Relaxed structures: Im-3m Cs(110) on Pm-3m MgAu(110)

6 cells of Cs(110) on 11 of MgAu(110), with [1-1-1] along [1-13]; the film is strained by +1.1% and +1.1% in the plane and −0.7% along its normal. The learned potential PET-MAD placed the film on the substrate, for up to three pairs of terminations. DFT then relaxed up to 6 Å on each side of the interface, with the rest of the substrate held and the rest of the film rigid, and the same atoms of each slab alone.

The interface (Au55Cs18Mg55), relaxed in r2SCAN+rVV10:
128
Lattice="-9.7599 -4.6009 0 6.5066 -13.8026 0 0 0 34.56" pbc="T T F"
Mg -3.254 -13.803 6.646
Mg -0.001 -13.803 6.646
Mg 3.253 -13.803 6.646
Mg -6.507 -9.202 6.646
Mg -3.254 -9.202 6.646
Mg -0.001 -9.202 6.646
Mg 3.253 -9.202 6.646
Mg -6.507 -4.601 6.646
Mg -3.254 -4.601 6.646
Mg 0 -4.601 6.646
Mg -0.001 0 6.646
Au -1.626 -16.105 6.81
Au -4.88 -11.505 6.81
Au -1.626 -11.505 6.81
Au 1.627 -11.505 6.81
Au 4.88 -11.505 6.81
Au -8.133 -6.904 6.81
Au -4.88 -6.904 6.81
Au -1.626 -6.904 6.81
Au 1.627 -6.904 6.81
Au -4.88 -2.303 6.81
Au -1.626 -2.303 6.81
Mg -3.255 -16.103 9.006
Mg -0.002 -16.103 9.006
Au -4.883 -13.803 9.002
Au -1.63 -13.803 9.002
Au 1.623 -13.803 9.002
Au 4.877 -13.803 9.002
Mg -3.255 -11.502 9.006
Mg -0.002 -11.502 9.006
Mg 3.252 -11.502 9.006
Au -4.883 -9.203 9.002
Au -1.63 -9.203 9.002
Au 1.623 -9.203 9.002
Mg -6.508 -6.901 9.006
Mg -3.255 -6.901 9.006
Mg -0.002 -6.901 9.006
Mg 3.252 -6.901 9.006
Au -8.136 -4.602 9.002
Au -4.883 -4.602 9.002
Au -1.63 -4.602 9.002
Au 1.623 -4.602 9.002
Mg -3.255 -2.3 9.006
Mg -0.002 -2.3 9.006
Au -1.627 -16.103 11.298
Mg -3.253 -13.803 11.298
Mg 0 -13.803 11.298
Mg 3.253 -13.803 11.298
Au -4.88 -11.502 11.298
Au -1.627 -11.502 11.298
Au 1.627 -11.502 11.298
Au 4.88 -11.502 11.298
Mg -6.507 -9.202 11.298
Mg -3.253 -9.202 11.298
Mg 0 -9.202 11.298
Mg 3.253 -9.202 11.298
Au -8.133 -6.901 11.298
Au -4.88 -6.901 11.298
Au -1.627 -6.901 11.298
Au 1.627 -6.901 11.298
Mg -6.507 -4.601 11.298
Mg -3.253 -4.601 11.298
Mg 0 -4.601 11.298
Au -4.88 -2.3 11.298
Au -1.627 -2.3 11.298
Mg 0 0 11.298
Au -4.839 -13.799 13.535
Au 1.586 -9.201 13.546
Mg -3.279 -16.102 13.637
Mg 0.015 -16.102 13.613
Au -1.622 -13.798 13.618
Au 1.595 -13.804 13.558
Au 4.905 -13.805 13.561
Mg -6.507 -11.492 13.63
Mg -3.273 -11.496 13.63
Mg 0.024 -11.502 13.63
Mg 3.255 -11.502 13.627
Au -4.856 -9.197 13.553
Au -1.621 -9.197 13.611
Mg -6.492 -6.891 13.633
Mg -3.272 -6.896 13.62
Mg 0.032 -6.895 13.63
Au -8.137 -4.593 13.607
Au -4.883 -4.594 13.575
Au -1.619 -4.609 13.598
Au 1.61 -4.583 13.574
Mg -3.255 -2.302 13.637
Mg -0.006 -2.298 13.618
Mg 3.264 -9.183 15.712
Au -1.612 -16.093 15.831
Mg 3.243 -13.775 15.778
Au -1.625 -11.497 15.83
Mg -6.478 -9.225 15.805
Au -1.623 -6.9 15.828
Mg -3.272 -13.821 15.944
Mg 6.489 -13.797 15.943
Mg -3.274 -9.199 15.934
Au -8.136 -6.891 15.886
Mg -6.482 -4.614 15.922
Mg -3.277 -4.571 15.9
Mg 0.013 -4.596 15.938
Au -1.622 -2.299 15.921
Au 1.607 -16.078 15.972
Mg 0.023 -13.776 15.966
Au -4.881 -11.524 15.995
Au 1.659 -11.467 15.991
Au 4.838 -11.502 16.014
Mg 0.016 -9.187 15.956
Au -4.868 -6.907 15.997
Au 1.653 -6.892 16.001
Cs 3.485 -14.955 19.145
Cs 3.085 -9.39 19.137
Cs -1.446 -16.532 19.215
Cs -1.936 -11.475 19.218
Cs -7.06 -7.906 19.152
Cs -2.022 -6.4 19.191
Cs -3.579 -14.607 23.635
Cs 1.301 -12.306 23.635
Cs -4.121 -9.239 23.635
Cs 0.759 -6.938 23.635
Cs -4.663 -3.871 23.635
Cs 0.216 -1.571 23.635
Cs -0.867 -16.141 27.957
Cs 4.013 -13.841 27.957
Cs -1.409 -10.774 27.957
Cs 3.471 -8.473 27.957
Cs -6.831 -7.707 27.957
Cs -1.951 -5.406 27.957

The strained slab of Im-3m Cs(110) alone (Cs18), relaxed in r2SCAN+rVV10:
18
Lattice="-9.7599 -4.6009 0 6.5066 -13.8026 0 0 0 22.4" pbc="T T F"
Cs 4.097 -13.779 6.847
Cs -6.749 -7.626 6.846
Cs -0.795 -16.065 6.863
Cs -1.313 -10.704 6.852
Cs 3.564 -8.392 6.864
Cs -1.865 -5.329 6.859
Cs -3.536 -14.522 11.232
Cs 1.344 -12.221 11.232
Cs -4.079 -9.154 11.232
Cs 0.801 -6.854 11.232
Cs -4.621 -3.786 11.232
Cs 0.259 -1.486 11.232
Cs -0.824 -16.057 15.554
Cs 4.056 -13.756 15.554
Cs -1.366 -10.689 15.554
Cs 3.514 -8.389 15.554
Cs -6.788 -7.622 15.554
Cs -1.909 -5.321 15.554
